Relaxed structures: I-42d CuInSe2(101) on P42/mnm MgF2(110)

1 cell of CuInSe2(101) on 2 of MgF2(110), with [010] along [001]; the film is strained by +4.6% and +0.0% in the plane and −2.5% along its normal. The learned potential PET-MAD placed the film on the substrate, for up to three pairs of terminations. DFT then relaxed up to 6 Å on each side of the interface, with the rest of the substrate held and the rest of the film rigid, and the same atoms of each slab alone.

The interface (10 Cu, 48 F, 10 In, 24 Mg and 20 Se atoms), relaxed in r2SCAN+rVV10:
112
Lattice="-6.0533 0 0 -3.0267 -6.4861 0 0 0 57.6" pbc="T T F"
F -6.056 -6.48 6.61
F -3.029 -6.48 6.61
F -7.565 -4.469 7.808
F -4.538 -4.469 7.808
F -4.538 -2.017 7.797
F -1.511 -2.017 7.797
Mg -4.542 0.001 7.76
Mg -1.515 0.001 7.76
Mg -6.052 -3.243 8.015
Mg -3.025 -3.243 8.015
F -3.029 -0.004 9.166
F -0.002 -0.004 9.166
F -6.053 -3.238 9.923
F -3.027 -3.238 9.923
Mg -3.026 0 11.139
Mg 0 0 11.139
F -7.566 -5.198 11.172
F -4.54 -5.198 11.172
Mg -4.54 -3.241 11.22
Mg -1.513 -3.241 11.22
F -4.539 -1.285 11.177
F -1.513 -1.285 11.177
F -6.053 -3.243 12.47
F -3.027 -3.243 12.47
F -3.027 0 13.154
F 0 0 13.154
F -7.567 -4.523 14.433
F -4.54 -4.523 14.433
Mg -6.053 -3.243 14.433
Mg -3.027 -3.243 14.433
F -4.54 -1.963 14.433
F -1.513 -1.963 14.433
Mg -4.54 0 14.433
Mg -1.513 0 14.433
F -3.027 0 15.713
F 0 0 15.713
F -6.053 -3.243 16.397
F -3.027 -3.243 16.397
F -7.567 -5.206 17.676
F -4.54 -5.206 17.676
Mg -4.54 -3.243 17.676
Mg -1.513 -3.243 17.676
F -4.54 -1.28 17.676
F -1.513 -1.28 17.676
Mg -3.027 0 17.676
Mg 0 0 17.676
F -6.053 -3.243 18.956
F -3.027 -3.243 18.956
F -3.027 0 19.64
F 0 0 19.64
F -4.55 -4.533 20.938
Mg -6.053 -3.245 20.947
Mg -3.04 -3.241 20.93
F -4.555 -1.96 20.904
F -1.511 -1.972 20.926
Mg -4.552 -0.003 20.926
Mg -1.507 -0.01 20.908
F -7.569 -4.527 20.96
F -3.015 -0.061 22.179
F -0.023 -0.011 22.24
F -6.038 -3.184 22.942
F -3.084 -3.197 22.886
F -7.512 -5.202 24.021
Mg -3.046 -0.04 24.094
Mg -3.025 -6.406 24.237
Mg -1.55 -3.222 24.153
F -4.623 -5.226 24.268
Mg -4.575 -3.243 24.322
F -4.561 -1.262 24.264
F -1.506 -1.234 24.306
F -3 -3.318 25.393
F -6.185 -3.333 25.575
Se -8.309 -6.108 26.865
In -7.281 -3.843 27.522
Se -2.636 -1.75 27.947
In -4.014 -6.414 28.738
Se -5.44 -4.28 29.356
Cu -3.942 -2.397 29.872
Se -5.302 -0.52 30.601
Cu -6.945 -5.053 31.12
Se -2.455 -3.236 31.612
In -0.958 -1.242 32.43
Se -5.638 -5.774 33.045
In -3.985 -3.823 33.669
Se -5.475 -1.805 34.477
Cu -7.018 -6.415 34.941
Se -2.302 -4.483 35.572
Cu -7.02 -2.549 36.2
Se -2.451 -0.674 36.664
In -3.985 -5.149 37.477
Se -5.638 -3.194 38.092
In -3.985 -1.243 38.716
Se -8.502 -5.712 39.524
Cu -7.018 -3.835 39.988
Se -2.302 -1.903 40.619
Cu -3.993 -6.456 41.247
Se -5.477 -4.58 41.712
In -3.985 -2.569 42.524
Se -5.638 -0.614 43.139
In -7.012 -5.149 43.763
Se -2.448 -3.132 44.571
Cu -0.965 -1.256 45.036
Se -5.329 -5.809 45.666
Cu -3.993 -3.876 46.294
Se -5.485 -2.025 46.746
In -3.952 -0.075 47.568
Se -2.512 -4.533 48.115
In -6.905 -2.608 48.897
Se -2.304 -0.488 49.564
Cu -4.245 -4.548 49.66
Cu -3.942 -1.929 50.246
Se -5.602 -3.262 51.011

The strained slab of I-42d CuInSe2(101) alone (10 Cu, 10 In and 20 Se atoms), relaxed in r2SCAN+rVV10:
40
Lattice="-6.0533 0 0 -3.0267 -6.4861 0 0 0 38.4" pbc="T T F"
Se -8.517 -5.857 7.03
Se -2.736 -1.82 8.219
In -7.514 -4.017 8.401
In -4.068 -6.481 8.925
Se -5.426 -4.365 9.847
Cu -3.961 -2.413 10.21
Se -5.42 -0.582 10.893
Cu -7.088 -5.132 11.463
Se -2.518 -3.259 11.986
In -1.031 -1.261 12.789
Se -5.711 -5.792 13.403
In -4.058 -3.841 14.027
Se -5.548 -1.824 14.836
Cu -7.091 -6.434 15.3
Se -2.375 -4.501 15.93
Cu -7.093 -2.568 16.559
Se -2.524 -0.692 17.023
In -4.058 -5.167 17.836
Se -5.711 -3.213 18.451
In -4.058 -1.262 19.075
Se -8.575 -5.73 19.883
Cu -7.091 -3.854 20.347
Se -2.375 -1.922 20.977
Cu -4.066 -6.474 21.606
Se -5.55 -4.598 22.07
In -4.058 -2.587 22.883
Se -5.711 -0.633 23.498
In -7.085 -5.168 24.122
Se -2.521 -3.15 24.93
Cu -1.038 -1.274 25.394
Se -5.402 -5.828 26.024
Cu -4.066 -3.894 26.653
Se -5.558 -2.043 27.105
In -4.025 -0.093 27.926
Se -2.585 -4.552 28.473
In -6.978 -2.627 29.255
Se -2.377 -0.506 29.922
Cu -4.318 -4.567 30.019
Cu -4.015 -1.948 30.605
Se -5.675 -3.28 31.37

The interface (10 Cu, 48 F, 10 In, 24 Mg and 20 Se atoms), relaxed in r2SCAN+rVV10:
112
Lattice="-6.0533 0 0 -3.0267 -6.4861 0 0 0 57.6" pbc="T T F"
F -6.056 -6.48 6.529
F -3.029 -6.48 6.529
F -7.565 -4.469 7.728
F -4.538 -4.469 7.728
F -4.538 -2.017 7.716
F -1.511 -2.017 7.716
Mg -4.542 0.001 7.68
Mg -1.515 0.001 7.68
Mg -6.052 -3.243 7.935
Mg -3.025 -3.243 7.935
F -3.029 -0.004 9.086
F -0.002 -0.004 9.086
F -6.053 -3.238 9.842
F -3.027 -3.238 9.842
F -7.566 -5.198 11.092
F -4.54 -5.198 11.092
Mg -4.54 -3.241 11.139
Mg -1.513 -3.241 11.139
F -4.539 -1.285 11.097
F -1.513 -1.285 11.097
Mg -3.026 0 11.059
Mg 0 0 11.059
F -6.053 -3.243 12.39
F -3.027 -3.243 12.39
F -3.027 0 13.073
F 0 0 13.073
F -7.567 -4.523 14.353
F -4.54 -4.523 14.353
Mg -6.053 -3.243 14.353
Mg -3.027 -3.243 14.353
F -4.54 -1.963 14.353
F -1.513 -1.963 14.353
Mg -4.54 0 14.353
Mg -1.513 0 14.353
F -3.027 0 15.633
F 0 0 15.633
F -6.053 -3.243 16.316
F -3.027 -3.243 16.316
F -7.567 -5.206 17.596
F -4.54 -5.206 17.596
Mg -4.54 -3.243 17.596
Mg -1.513 -3.243 17.596
F -4.54 -1.28 17.596
F -1.513 -1.28 17.596
Mg -3.027 0 17.596
Mg 0 0 17.596
F -6.053 -3.243 18.876
F -3.027 -3.243 18.876
F -3.027 0 19.559
F 0 0 19.559
Mg -7.561 -6.481 20.821
Mg -4.548 -6.484 20.842
F -7.57 -4.52 20.845
F -4.546 -4.527 20.842
Mg -6.056 -3.242 20.878
Mg -3.033 -3.243 20.87
F -4.544 -1.957 20.85
F -1.518 -1.957 20.859
F -9.063 -6.468 22.099
F -6.075 -6.474 22.144
F -3.056 -3.251 22.837
F -6.058 -3.267 22.851
Mg -3.035 -6.478 24.012
F -1.498 -1.265 24.013
F -4.53 -5.22 24.103
Mg -3.014 -0.007 24.118
F -7.574 -5.25 24.232
Mg -1.555 -3.252 24.18
Mg -4.555 -3.236 24.233
F -4.56 -1.235 24.233
F -3.037 -3.25 25.406
F -6.116 -3.165 25.403
Se -1.983 -0.075 26.848
Cu -6.529 -1.762 27.079
Cu -3.801 -4.912 27.977
Se -4.845 -2.79 28.26
In -3.384 -0.712 28.926
Se -8.11 -5.266 29.52
In -6.509 -3.285 30.215
Se -1.923 -1.28 31.022
Cu -3.43 -5.904 31.425
Se -4.811 -4.012 32.083
Cu -3.475 -2.079 32.711
Se -4.96 -0.203 33.176
In -6.494 -4.678 33.988
Se -2.094 -2.723 34.603
In -0.441 -0.772 35.227
Se -4.957 -5.241 36.035
Cu -3.474 -3.365 36.5
Se -4.811 -1.432 37.13
Cu -6.502 -5.985 37.758
Se -1.933 -4.109 38.223
In -6.494 -2.098 39.035
Se -2.094 -0.143 39.65
In -3.467 -4.679 40.274
Se -4.957 -2.661 41.083
Cu -3.474 -0.785 41.547
Se -7.838 -5.339 42.177
Cu -6.502 -3.405 42.806
Se -1.933 -1.53 43.27
In -3.467 -6.005 44.083
Se -5.121 -4.05 44.698
In -3.467 -2.099 45.322
Se -4.952 -0.097 46.121
Cu -6.494 -4.711 46.644
Se -1.802 -2.774 47.214
Cu -6.39 -0.945 47.898
Se -4.835 -5.478 48.262
In -3.479 -3.36 49.182
In -6.923 -5.825 49.705
Se -5.174 -1.536 49.893
Se -1.874 -3.985 51.074

The strained slab of I-42d CuInSe2(101) alone (10 Cu, 10 In and 20 Se atoms), relaxed in r2SCAN+rVV10:
40
Lattice="-6.0533 0 0 -3.0267 -6.4861 0 0 0 38.4" pbc="T T F"
Se -2.084 -0.034 7.037
Cu -6.489 -1.397 7.75
Cu -3.782 -5.2 8.386
Se -4.86 -2.821 8.475
In -3.387 -0.716 9.146
Se -8.086 -5.278 9.903
In -6.505 -3.244 10.486
Se -1.979 -1.284 11.301
Cu -3.5 -5.916 11.734
Se -4.848 -3.999 12.38
Cu -3.512 -2.065 13.008
Se -4.997 -0.189 13.473
In -6.531 -4.664 14.285
Se -2.131 -2.71 14.9
In -0.478 -0.759 15.524
Se -4.995 -5.227 16.333
Cu -3.511 -3.351 16.797
Se -4.848 -1.419 17.427
Cu -6.539 -5.971 18.055
Se -1.97 -4.096 18.52
In -6.531 -2.085 19.333
Se -2.131 -0.13 19.948
In -3.504 -4.665 20.572
Se -4.995 -2.648 21.38
Cu -3.511 -0.771 21.844
Se -7.875 -5.325 22.474
Cu -6.539 -3.392 23.103
Se -1.97 -1.516 23.567
In -3.504 -5.991 24.38
Se -5.158 -4.036 24.995
In -3.504 -2.085 25.619
Se -4.99 -0.083 26.418
Cu -6.531 -4.698 26.941
Se -1.839 -2.76 27.511
Cu -6.427 -0.931 28.195
Se -4.872 -5.464 28.559
In -3.517 -3.346 29.48
In -6.96 -5.812 30.002
Se -5.211 -1.523 30.19
Se -1.911 -3.972 31.371
